Relaxed surfaces of Cs2Mg2PtSb2TiO12 (P2)

Miller indices refer to the conventional cell with roughly a = 10.1 Å, b = 9.2 Å, c = 10.2 Å, beta = 89.0°. A slab's termination, or an adsorbate's site, needn't be the most stable one. Unless it was free, the lattice is the bulk crystal's, which may come from another functional.

A (100) slab (12 Cs, 12 Mg, 72 O, 6 Pt, 12 Sb and 6 Ti atoms), relaxed in r2SCAN with the first 72 atoms held:
120
Lattice="9.1953 0 0 0 10.0938 0 0 0 35.8367" pbc="T T F"
O 0.102 9.221 12.443
O 3.01 9.168 12.523
O 6.257 9.23 12.542
O 4.712 6.811 12.944
O 1.671 6.74 12.989
O 7.728 6.711 12.975
O 6.292 4.049 13.143
O 0.088 4.176 13.122
O 1.744 1.53 13.176
O 3.15 4.058 13.157
O 4.672 1.53 13.327
O 7.776 1.502 13.286
Sb 3.175 7.748 13.871
Pt 6.241 7.729 13.889
Mg 0.121 7.822 13.96
Pt 1.644 5.047 14.091
Mg 4.703 5.047 14.091
Sb 7.761 5.047 14.091
Mg 0.121 2.271 14.222
Sb 3.175 2.345 14.311
Pt 6.241 2.365 14.293
O 4.672 8.564 14.855
O 7.776 8.592 14.896
O 3.15 6.036 15.025
O 6.292 6.044 15.039
O 1.744 8.564 15.006
O 0.088 5.918 15.06
O 4.712 3.283 15.238
O 1.671 3.354 15.193
O 7.728 3.383 15.207
O 6.257 0.864 15.64
O 0.102 0.873 15.739
O 3.01 0.925 15.66
Ti 1.63 9.916 16.39
Sb 7.729 9.864 16.383
Mg 4.663 9.966 16.359
O 0.088 8.905 17.216
O 3.099 8.885 17.322
O 6.265 8.892 17.32
Cs 1.551 6.478 17.377
Cs 9.044 3.111 17.611
Cs 5.226 6.369 17.642
O 1.684 0.736 18.238
O 7.661 0.714 18.195
O 4.692 0.767 18.429
Mg 0.069 9.766 19.094
Sb 3.156 9.766 19.094
Ti 6.199 9.766 19.094
O 4.692 8.671 19.758
O 1.684 8.702 19.949
O 7.661 8.724 19.992
Cs 5.226 3.069 20.546
Cs 9.044 6.327 20.576
Cs 1.551 2.96 20.811
O 6.265 0.546 20.867
O 3.099 0.553 20.865
O 0.088 0.533 20.971
Ti 1.63 9.616 21.797
Mg 4.663 9.566 21.828
Sb 7.729 9.668 21.804
O 0.102 8.565 22.448
O 3.01 8.513 22.528
O 6.257 8.574 22.547
O 4.712 6.155 22.949
O 1.671 6.084 22.994
O 7.728 6.055 22.98
O 6.292 3.394 23.148
O 0.088 3.52 23.127
O 1.744 0.874 23.181
O 3.15 3.403 23.162
O 7.776 0.847 23.291
O 4.672 0.874 23.332
O 7.537 1.095 8.169
O 1.725 1.231 8.171
O 4.705 1.656 8.602
Mg 0.04 0.49 9.065
Sb 3.183 0.479 9.101
Ti 6.192 0.542 9.107
O 4.621 9.282 9.209
O 1.69 9.426 9.988
O 7.684 9.398 10.017
Cs 9.17 7.038 10.335
Cs 5.34 3.946 10.418
Cs 1.515 3.639 10.607
O 3.156 1.201 10.918
O 6.208 1.195 10.914
O 0.082 1.235 10.981
Ti 1.612 0.167 11.744
Sb 7.738 0.214 11.777
Mg 4.65 0.175 11.915
Sb 3.181 7.077 23.835
Mg 0.115 7.137 23.884
Pt 6.239 7.061 23.884
Pt 1.643 4.394 24.106
Mg 4.699 4.38 24.102
Sb 7.759 4.382 24.096
Mg 0.118 1.627 24.207
Sb 3.17 1.693 24.307
Pt 6.241 1.722 24.294
O 4.66 7.878 24.889
O 7.801 7.865 24.908
O 3.138 5.402 25.049
O 6.289 5.382 25.047
O 1.713 7.879 24.962
O 0.086 5.263 25.08
O 4.707 2.634 25.244
O 1.667 2.711 25.208
O 7.725 2.742 25.238
O 6.26 0.264 25.643
O 3.021 0.34 25.725
O 0.057 0.318 25.787
Ti 1.706 9.112 26.331
Sb 7.754 9.195 26.285
Mg 4.663 9.305 26.322
O 0.124 8.478 27.308
O 2.991 8.491 27.367
O 6.339 8.612 27.436
Cs 1.37 5.962 27.506
Cs 5.178 6.079 27.509
Cs 9.193 2.419 27.611

A (10-1) slab (12 Cs, 12 Mg, 72 O, 6 Pt, 12 Sb and 6 Ti atoms), relaxed in r2SCAN:
120
Lattice="9.1953 0 0 0 14.685 0 0 0 30.0169" pbc="T T F"
Cs 4.816 10.599 7.474
Cs 3.37 2.438 7.762
O 6.158 12.703 8.598
O 0.18 12.745 8.746
O 7.69 0.594 9.365
O 3.057 11.829 9.398
O 1.804 0.462 9.525
O 4.629 0.645 9.565
Sb 7.687 13.252 9.627
Mg 4.69 13.158 10.039
Cs 0.186 6.822 10.057
Ti 1.508 13.191 10.089
O 4.701 9.475 10.425
Mg 0.104 1.111 10.57
O 3.108 2.999 10.628
O 0.112 3.243 10.635
O 6.303 3.152 10.574
O 7.603 11.478 10.612
Pt 6.243 1.088 10.716
Sb 3.175 0.974 10.922
O 1.709 9.244 11.037
Sb 3.123 10.651 11.029
O 6.325 13.837 11.028
O 9.174 13.788 11.016
Mg 0.034 10.438 11.207
Ti 6.173 10.373 11.212
O 7.679 9.037 11.323
O 3.097 13.777 11.261
O 1.502 11.782 11.399
O 4.812 11.696 11.473
Mg 4.72 3.448 11.87
Sb 7.764 3.447 11.913
O 7.769 1.464 11.975
Pt 1.624 3.387 11.977
O 1.61 1.397 12.083
O 4.761 1.396 12.089
O 1.679 5.41 12.082
O 7.725 5.443 12.063
O 4.714 5.491 12.106
O 3.159 10.15 12.981
O 6.214 10.12 13.075
O 0.079 3.582 13.249
O 0.165 7.627 13.2
O 3.015 7.572 13.233
O 0.067 10.133 13.198
O 3.138 3.612 13.297
O 6.308 3.61 13.292
O 6.211 7.593 13.331
Sb 7.756 8.8 13.322
Ti 1.655 8.924 13.301
Cs 7.736 13.765 13.344
Sb 3.163 5.636 13.38
Pt 6.238 5.613 13.414
Mg 4.628 8.764 13.439
Mg 0.119 5.646 13.519
Cs 4.866 12.215 14.522
Cs 1.453 12.332 14.531
O 4.652 5.649 14.665
O 1.766 5.586 14.847
O 7.773 5.711 14.756
O 1.766 9.191 15.17
O 7.773 9.066 15.261
O 4.652 9.129 15.352
Cs 1.453 2.445 15.486
Cs 4.866 2.562 15.495
Mg 0.119 9.131 16.498
Mg 4.628 6.014 16.578
Sb 3.163 9.141 16.637
Pt 6.238 9.165 16.602
Cs 7.736 1.013 16.673
Ti 1.655 5.853 16.715
Sb 7.756 5.978 16.695
O 6.211 7.184 16.686
O 3.138 11.166 16.72
O 6.308 11.167 16.725
O 0.067 4.644 16.819
O 0.165 7.151 16.817
O 3.015 7.205 16.784
O 0.079 11.195 16.767
O 6.214 4.658 16.942
O 3.159 4.627 17.036
O 4.714 9.287 17.911
O 1.679 9.367 17.935
O 1.61 13.38 17.934
O 4.761 13.382 17.928
O 7.725 9.335 17.954
Pt 1.624 11.39 18.04
O 7.769 13.313 18.041
Mg 4.72 11.33 18.147
Sb 7.764 11.33 18.104
O 4.812 3.081 18.544
O 1.502 2.996 18.617
O 7.679 5.741 18.694
O 3.097 1.001 18.756
Mg 0.034 4.34 18.81
Ti 6.173 4.405 18.805
O 6.325 0.94 18.989
O 9.174 0.989 19.001
Sb 3.123 4.127 18.988
O 1.709 5.533 18.98
Sb 3.175 13.803 19.095
Pt 6.243 13.689 19.301
O 7.603 3.299 19.405
O 0.112 11.535 19.382
O 6.303 11.626 19.443
O 3.108 11.778 19.389
Mg 0.104 13.666 19.447
O 4.701 5.302 19.592
Ti 1.508 1.586 19.928
Mg 4.69 1.619 19.978
Cs 0.186 7.955 19.96
Sb 7.687 1.525 20.39
O 4.629 14.132 20.452
O 1.804 14.315 20.492
O 3.057 2.948 20.619
O 7.69 14.183 20.652
O 0.18 2.033 21.271
O 6.158 2.075 21.419
Cs 3.37 12.339 22.255
Cs 4.816 4.179 22.543

A (10-1) slab (18 Cs, 18 Mg, 108 O, 9 Pt, 18 Sb and 9 Ti atoms), relaxed in r2SCAN:
180
Lattice="9.1953 0 0 0 14.685 0 0 0 36.8938" pbc="T T F"
Cs 6.119 2.43 7.491
Cs 4.733 10.521 7.725
O 6.158 12.68 8.718
O 0.154 12.698 8.865
O 7.676 0.666 9.223
O 1.727 0.509 9.345
O 4.667 0.782 9.341
O 3.026 11.901 9.572
Sb 7.688 13.333 9.691
Cs 0.197 7.168 10.01
Ti 1.515 13.343 10.137
Mg 4.68 13.27 10.101
O 3.086 3.238 10.324
O 6.3 3.329 10.291
Mg 0.087 1.283 10.392
O 0.058 3.454 10.368
Sb 3.146 1.226 10.565
Pt 6.222 1.262 10.56
O 4.667 9.673 10.727
O 7.579 11.734 10.91
O 9.158 14.006 10.997
O 6.304 14.053 11.008
O 3.105 14.053 11.116
O 1.675 9.475 11.293
Sb 3.104 10.882 11.293
Mg 0.02 10.693 11.443
O 7.654 9.277 11.47
Ti 6.149 10.592 11.451
Mg 4.68 3.689 11.586
O 1.51 12.05 11.63
Pt 1.612 3.622 11.684
Sb 7.745 3.667 11.671
O 4.783 11.947 11.699
O 1.601 1.645 11.773
O 4.706 1.648 11.82
O 7.743 1.682 11.802
O 1.689 5.649 11.903
O 7.685 5.656 11.877
O 4.683 5.721 11.96
O 0.07 3.781 12.972
O 3.126 3.763 13.009
O 6.262 3.787 13.007
O 3 7.721 13.244
O 0.142 7.777 13.225
O 3.134 10.333 13.228
Sb 3.15 5.761 13.264
Pt 6.208 5.762 13.27
O 6.193 10.285 13.293
Cs 7.766 14.01 13.329
Mg 0.105 5.784 13.36
O 6.188 7.744 13.358
Ti 1.641 9.008 13.39
O 0.02 10.281 13.412
Sb 7.733 8.932 13.452
Mg 4.603 8.888 13.561
O 1.718 5.647 14.647
O 4.642 5.746 14.55
O 7.751 5.787 14.583
Cs 1.442 2.376 14.893
Cs 1.411 12.232 14.856
Cs 4.934 12.237 14.9
Cs 5.114 2.242 15.051
O 1.734 9.165 15.321
O 7.733 9.084 15.407
O 4.627 9.091 15.511
O 3.055 4.292 16.545
O 0.057 4.392 16.485
Sb 7.695 5.665 16.533
O 6.237 4.311 16.554
Ti 1.588 5.657 16.55
Mg 4.626 5.744 16.597
Mg 0.083 8.961 16.614
O 6.218 6.98 16.731
O 0.065 6.915 16.791
O 2.976 7.007 16.777
Sb 3.125 8.95 16.775
Pt 6.208 8.996 16.765
O 3.095 11.002 17.078
O 6.26 11.016 17.074
O 0.052 11.129 17.134
Cs 9.053 0.192 17.222
O 4.677 9.021 18.08
O 1.612 9.103 18.072
O 7.702 9.109 18.104
O 4.655 2.486 18.204
O 1.649 2.378 18.352
O 7.633 2.36 18.395
Mg 0.037 3.741 18.447
Sb 3.114 3.741 18.447
Ti 6.164 3.741 18.447
Pt 1.598 11.083 18.447
Mg 4.659 11.083 18.447
Sb 7.732 11.083 18.447
O 1.649 5.103 18.542
O 7.633 5.121 18.499
O 4.655 4.995 18.69
O 1.612 13.063 18.822
O 4.677 13.145 18.813
O 7.702 13.057 18.79
Cs 9.053 7.289 19.672
O 0.052 11.037 19.76
O 6.26 11.15 19.82
O 3.095 11.164 19.816
O 2.976 0.474 20.117
O 0.065 0.566 20.103
Sb 3.125 13.216 20.119
Pt 6.208 13.17 20.129
O 6.218 0.501 20.163
Mg 4.626 1.737 20.297
Ti 1.588 1.824 20.343
O 3.055 3.189 20.349
O 6.237 3.17 20.339
Mg 0.083 13.205 20.28
Sb 7.695 1.816 20.361
O 0.057 3.089 20.409
O 4.627 13.075 21.383
O 7.733 13.082 21.487
O 1.734 13.002 21.572
Cs 5.114 5.239 21.843
Cs 1.442 5.105 22
Cs 1.411 9.934 22.038
Cs 4.934 9.929 21.994
O 1.718 1.834 22.247
O 4.642 1.735 22.343
O 7.751 1.694 22.311
Mg 4.603 13.278 23.333
Sb 7.733 13.234 23.442
Mg 0.105 1.697 23.533
O 0.02 11.885 23.481
Ti 1.641 13.158 23.504
O 6.188 14.422 23.536
Sb 3.15 1.72 23.63
Pt 6.208 1.719 23.624
Cs 7.766 8.156 23.565
O 6.193 11.881 23.601
O 3 14.445 23.65
O 3.134 11.833 23.666
O 0.142 14.389 23.668
O 0.07 3.7 23.922
O 3.126 3.718 23.885
O 6.262 3.694 23.887
O 4.683 1.76 24.934
O 1.689 1.832 24.991
O 7.685 1.825 25.017
O 1.601 5.836 25.121
O 4.706 5.833 25.074
O 7.743 5.799 25.092
Sb 7.745 3.814 25.222
Pt 1.612 3.859 25.21
O 4.783 10.219 25.195
Mg 4.68 3.792 25.308
O 1.51 10.116 25.264
Ti 6.149 11.575 25.443
O 7.654 12.889 25.424
Mg 0.02 11.473 25.451
Sb 3.104 11.284 25.601
O 1.675 12.691 25.601
O 3.105 8.113 25.777
O 6.304 8.113 25.886
O 9.158 8.16 25.897
O 7.579 10.432 25.984
O 4.667 12.493 26.167
Pt 6.222 6.219 26.334
Sb 3.146 6.255 26.329
O 0.058 4.027 26.526
Mg 0.087 6.198 26.502
O 3.086 4.243 26.569
O 6.3 4.152 26.603
Ti 1.515 8.823 26.757
Mg 4.68 8.896 26.793
Cs 0.197 0.313 26.884
Sb 7.688 8.833 27.203
O 3.026 10.266 27.322
O 1.727 6.972 27.549
O 4.667 6.699 27.553
O 7.676 6.815 27.671
O 0.154 9.468 28.029
O 6.158 9.486 28.176
Cs 4.733 11.645 29.169
Cs 6.119 5.052 29.403

A (001) slab (12 Cs, 12 Mg, 72 O, 6 Pt, 12 Sb and 6 Ti atoms), relaxed in r2SCAN with the first 73 atoms held:
120
Lattice="9.1953 0 0 0 10.0264 0 0 0 36.4888" pbc="T T F"
Mg 0.121 10.009 12.503
O 1.744 9.013 13.311
O 7.776 9.125 13.331
O 4.672 9.164 13.301
O 4.692 4.278 13.729
O 3.01 1.505 13.752
O 6.257 1.489 13.814
O 0.102 1.587 13.799
O 7.661 4.048 13.797
O 1.684 4.09 13.772
O 3.099 6.723 13.783
O 6.265 6.726 13.789
O 0.088 6.83 13.796
Sb 7.729 7.724 14.698
Ti 1.63 2.306 14.805
Mg 4.663 2.271 14.757
Mg 0.069 5.013 14.778
Sb 3.156 5.013 14.778
Ti 6.199 5.013 14.778
Ti 1.63 7.721 14.75
Mg 4.663 7.755 14.798
Sb 7.729 2.302 14.857
O 6.257 8.537 15.741
O 0.088 3.196 15.759
O 3.099 3.303 15.773
O 6.265 3.301 15.766
O 4.692 5.748 15.827
O 1.684 5.936 15.784
O 7.661 5.978 15.758
O 0.102 8.439 15.757
O 3.01 8.522 15.804
O 7.776 0.902 16.224
O 1.744 1.013 16.244
O 4.672 0.862 16.254
Mg 0.121 0.018 17.053
Sb 3.175 9.96 17.132
Pt 6.241 9.979 17.151
Cs 9.044 6.717 18.112
O 4.712 9.096 18.128
Cs 1.551 3.515 18.171
O 1.671 9.146 18.197
O 7.728 9.134 18.227
Cs 5.226 3.787 18.262
O 3.15 1.197 18.766
O 6.292 1.211 18.756
O 0.088 1.24 18.881
Pt 1.644 0.33 19.814
Mg 4.703 0.33 19.814
Sb 7.761 0.33 19.814
O 0.088 9.447 20.747
O 3.15 9.489 20.861
O 6.292 9.475 20.871
O 1.671 1.54 21.431
O 7.728 1.552 21.401
Cs 5.226 6.9 21.365
O 4.712 1.59 21.499
Cs 9.044 3.969 21.515
Cs 1.551 7.172 21.457
Sb 3.175 0.727 22.495
Pt 6.241 0.707 22.476
Mg 0.121 0.642 22.575
O 1.744 9.673 23.383
O 4.672 9.824 23.373
O 7.776 9.785 23.403
O 3.01 2.165 23.824
O 1.684 4.75 23.844
O 4.692 4.938 23.801
O 6.257 2.149 23.886
O 0.102 2.247 23.871
O 7.661 4.708 23.869
O 3.099 7.384 23.855
O 6.265 7.386 23.861
O 0.088 7.49 23.868
Cs 4.643 1.41 6.671
O 3.159 0.327 8.563
O 6.326 0.338 8.578
O 0.084 0.594 8.711
Pt 1.67 9.798 9.679
Mg 4.705 9.887 9.787
Sb 7.763 9.917 9.77
O 0.048 8.88 10.6
O 3.172 8.9 10.75
O 6.305 8.872 10.75
Cs 1.467 6.597 11.324
O 1.636 0.869 11.395
O 7.716 0.998 11.384
Cs 0.023 3.33 11.353
Cs 5.2 6.203 11.362
O 4.705 0.983 11.476
Sb 3.174 0.062 12.439
Pt 6.239 0.064 12.421
Sb 3.154 5.666 24.837
Ti 1.611 8.354 24.842
Mg 4.64 8.373 24.79
Sb 7.747 8.355 24.751
Ti 1.631 2.961 24.901
Mg 4.65 2.951 24.856
Sb 7.745 2.965 24.929
Ti 6.192 5.624 24.928
Mg 0.066 5.673 24.876
O 0.087 3.867 25.845
O 1.69 6.6 25.833
O 7.635 6.654 25.847
O 0.092 9.094 25.803
O 6.214 9.187 25.824
O 3.072 3.978 25.852
O 6.267 3.955 25.855
O 4.69 6.45 25.885
O 3.038 9.126 25.85
O 4.619 1.527 26.3
O 7.826 1.566 26.298
O 1.745 1.684 26.288
Pt 6.246 0.606 27.13
Mg 0.122 0.511 27.207
Sb 3.143 0.518 27.151
Cs 1.491 4.677 28.204
O 4.72 9.859 28.16
O 7.65 0 28.262
O 1.76 0.166 28.374
Cs 6.205 7.37 28.418

A (100) slab (24 Cs, 24 Mg, 144 O, 12 Pt, 24 Sb and 12 Ti atoms), relaxed in r2SCAN with the first 150 atoms held:
240
Lattice="9.1953 0 0 0 20.1876 0 0 0 36.4205" pbc="T T F"
Mg 4.663 0.128 12.407
Ti 1.63 0.178 12.376
Sb 7.729 0.23 12.383
Mg 4.663 10.222 12.407
Ti 1.63 10.272 12.376
Sb 7.729 10.324 12.383
O 0.102 9.221 13.027
O 0.102 19.314 13.027
O 3.01 9.168 13.107
O 6.257 9.23 13.126
O 3.01 19.262 13.107
O 6.257 19.324 13.126
O 4.712 6.811 13.528
O 4.712 16.905 13.528
O 1.671 6.74 13.573
O 7.728 6.711 13.559
O 1.671 16.833 13.573
O 7.728 16.804 13.559
O 6.292 4.049 13.727
O 3.15 4.058 13.741
O 0.088 4.176 13.706
O 6.292 14.143 13.727
O 3.15 14.152 13.741
O 0.088 14.269 13.706
O 1.744 1.53 13.76
O 1.744 11.623 13.76
O 4.672 1.53 13.911
O 7.776 1.502 13.87
O 4.672 11.624 13.911
O 7.776 11.596 13.87
Sb 3.175 7.748 14.455
Pt 6.241 7.729 14.473
Mg 0.121 7.822 14.544
Sb 3.175 17.842 14.455
Pt 6.241 17.822 14.473
Mg 0.121 17.916 14.544
Pt 1.644 5.047 14.675
Mg 4.703 5.047 14.675
Sb 7.761 5.047 14.675
Pt 1.644 15.141 14.675
Mg 4.703 15.141 14.675
Sb 7.761 15.141 14.675
Mg 0.121 2.271 14.806
Mg 0.121 12.365 14.806
Sb 3.175 2.345 14.895
Pt 6.241 2.365 14.877
Sb 3.175 12.439 14.895
Pt 6.241 12.459 14.877
O 4.672 8.564 15.439
O 4.672 18.658 15.439
O 7.776 8.592 15.48
O 7.776 18.685 15.48
O 0.088 5.918 15.644
O 3.15 6.036 15.609
O 6.292 6.044 15.623
O 1.744 8.564 15.59
O 0.088 16.012 15.644
O 3.15 16.129 15.609
O 6.292 16.138 15.623
O 1.744 18.658 15.59
O 4.712 3.283 15.822
O 1.671 3.354 15.777
O 7.728 3.383 15.791
O 1.671 13.448 15.777
O 4.712 13.376 15.822
O 7.728 13.477 15.791
O 3.01 0.925 16.243
O 6.257 0.864 16.224
O 3.01 11.019 16.243
O 6.257 10.958 16.224
O 0.102 0.873 16.323
O 0.102 10.967 16.323
Mg 4.663 9.966 16.943
Mg 4.663 20.06 16.943
Ti 1.63 9.916 16.974
Sb 7.729 9.864 16.967
Ti 1.63 20.01 16.974
Sb 7.729 19.958 16.967
O 0.088 8.905 17.8
O 0.088 18.999 17.8
O 3.099 8.885 17.906
O 6.265 8.892 17.904
O 3.099 18.979 17.906
O 6.265 18.985 17.904
Cs 1.551 6.478 17.96
Cs 1.551 16.572 17.96
Cs 9.044 3.111 18.195
Cs 5.226 6.369 18.226
Cs 9.044 13.205 18.195
Cs 5.226 16.463 18.226
O 1.684 0.736 18.822
O 7.661 0.714 18.779
O 1.684 10.83 18.822
O 7.661 10.808 18.779
O 4.692 0.767 19.013
O 4.692 10.861 19.013
Mg 0.069 9.766 19.677
Sb 3.156 9.766 19.677
Ti 6.199 9.766 19.677
Mg 0.069 19.86 19.677
Sb 3.156 19.86 19.677
Ti 6.199 19.86 19.677
O 4.692 8.671 20.342
O 4.692 18.765 20.342
O 1.684 8.702 20.533
O 1.684 18.795 20.533
O 7.661 8.724 20.576
O 7.661 18.818 20.576
Cs 5.226 3.069 21.129
Cs 5.226 13.163 21.129
Cs 9.044 6.327 21.16
Cs 9.044 16.421 21.16
O 3.099 0.553 21.449
Cs 1.551 2.96 21.395
O 3.099 10.647 21.449
Cs 1.551 13.054 21.395
O 6.265 0.546 21.451
O 6.265 10.64 21.451
O 0.088 0.533 21.555
O 0.088 10.627 21.555
Ti 1.63 9.616 22.381
Mg 4.663 9.566 22.412
Sb 7.729 9.668 22.388
Ti 1.63 19.71 22.381
Mg 4.663 19.66 22.412
Sb 7.729 19.762 22.388
O 0.102 8.565 23.032
O 0.102 18.659 23.032
O 3.01 8.513 23.111
O 6.257 8.574 23.131
O 3.01 18.607 23.111
O 6.257 18.668 23.131
O 4.712 6.155 23.533
O 4.712 16.249 23.533
O 1.671 6.084 23.578
O 7.728 6.055 23.564
O 7.728 16.149 23.564
O 1.671 16.178 23.578
O 3.15 3.403 23.746
O 6.292 3.394 23.732
O 0.088 3.52 23.711
O 3.15 13.496 23.746
O 6.292 13.488 23.732
O 0.088 13.614 23.711
O 1.744 0.874 23.765
O 1.744 10.968 23.765
O 7.776 0.847 23.875
O 4.672 0.874 23.916
O 7.776 10.94 23.875
O 4.672 10.968 23.916
Cs 9.107 12.302 6.703
O 7.539 0.915 8.659
O 1.721 1.104 8.683
O 7.592 11.081 8.662
O 1.572 11.435 8.76
O 4.701 1.501 9.101
O 4.706 11.704 9.054
Sb 3.114 10.55 9.612
Mg 0.041 0.385 9.652
Sb 3.161 0.379 9.675
Ti 6.216 0.423 9.668
Mg 0.015 10.487 9.75
Ti 6.171 10.714 9.715
O 4.616 19.291 9.904
O 4.743 9.375 10.098
O 1.653 9.397 10.504
O 7.659 9.359 10.632
O 1.685 19.475 10.575
O 7.674 19.457 10.62
Cs 5.892 7.042 10.937
Cs 0.374 7.019 11.045
Cs 9.167 17.12 11.034
Cs 1.334 3.555 11.206
Cs 4.967 3.555 11.238
Cs 5.151 14.124 11.211
Cs 1.45 13.749 11.304
O 6.216 1.168 11.441
O 3.114 11.29 11.424
O 0.068 1.209 11.532
O 3.145 1.199 11.457
O 6.254 11.372 11.462
O 0.076 11.309 11.566
Sb 3.175 17.161 24.448
Sb 3.173 7.076 24.46
Pt 6.238 7.062 24.473
Mg 0.118 17.216 24.514
Pt 6.241 17.154 24.469
Mg 0.128 7.132 24.557
Pt 1.646 4.396 24.682
Mg 4.697 4.388 24.702
Sb 7.763 4.391 24.689
Pt 1.647 14.48 24.681
Mg 4.695 14.471 24.699
Sb 7.769 14.468 24.703
Mg 0.104 1.619 24.895
Sb 3.172 1.682 24.917
Pt 6.243 1.721 24.88
Sb 3.16 11.762 24.934
Pt 6.245 11.808 24.876
Mg 0.102 11.714 24.969
O 1.732 7.898 25.524
O 4.674 7.889 25.46
O 7.771 7.911 25.46
O 1.719 17.988 25.525
O 4.667 17.976 25.462
O 7.788 18 25.465
O 3.144 5.382 25.613
O 6.283 5.401 25.63
O 0.093 15.38 25.63
O 3.14 15.484 25.631
O 6.286 15.492 25.622
O 0.093 5.264 25.656
O 4.722 2.626 25.824
O 1.676 2.707 25.774
O 7.72 2.747 25.823
O 4.734 12.717 25.815
O 1.684 12.817 25.783
O 7.712 12.83 25.816
O 6.256 0.249 26.194
O 6.259 10.343 26.171
O 3.024 0.314 26.3
O 3.021 10.399 26.291
O 0.052 10.35 26.404
O 0.048 0.335 26.46
Sb 7.775 9.183 26.922
Mg 4.652 9.328 26.924
Sb 7.769 19.301 26.893
Mg 4.664 19.39 26.919
Ti 1.676 9.018 27.017
Ti 1.697 19.154 26.97
O 0.119 18.451 27.831
O 0.107 8.355 27.87
O 3.014 18.549 27.945
O 3.047 8.522 27.969
O 6.308 8.636 27.995
O 6.342 18.723 28.013
Cs 0.268 3.579 28.09
Cs 4.789 6.136 28.164
Cs 1.216 15.712 28.152
Cs 5.163 16.15 28.166
